Relaxed surfaces of InSI (Pbca)

Miller indices refer to the conventional cell with roughly a = 7.1 Å, b = 6.6 Å, c = 19.8 Å. A slab's termination, or an adsorbate's site, needn't be the most stable one. Unless it was free, the lattice is the bulk crystal's, which may come from another functional.

A (001) slab (8 I, 8 In and 8 S atoms), relaxed in r2SCAN:
24
Lattice="6.4935 0 0 0 6.919 0 0 0 31.2904" pbc="T T F"
I 4.719 0.29 7.171
I 1.472 3.17 7.171
In 2.329 4.024 9.536
In 5.576 6.354 9.536
S 4.84 3.947 9.692
S 1.593 6.432 9.692
S 4.84 0.487 11.68
S 1.593 2.972 11.68
In 2.329 0.565 11.838
In 5.576 2.894 11.838
I 4.718 3.749 14.204
I 1.472 6.629 14.204
I 5.022 0.29 17.087
I 1.775 3.17 17.087
In 0.918 4.025 19.453
In 4.164 6.354 19.453
S 4.9 3.947 19.61
S 1.654 6.432 19.61
S 4.9 0.487 21.598
S 1.654 2.972 21.598
In 0.917 0.565 21.755
In 4.164 2.895 21.755
I 5.021 3.749 24.119
I 1.775 6.629 24.119
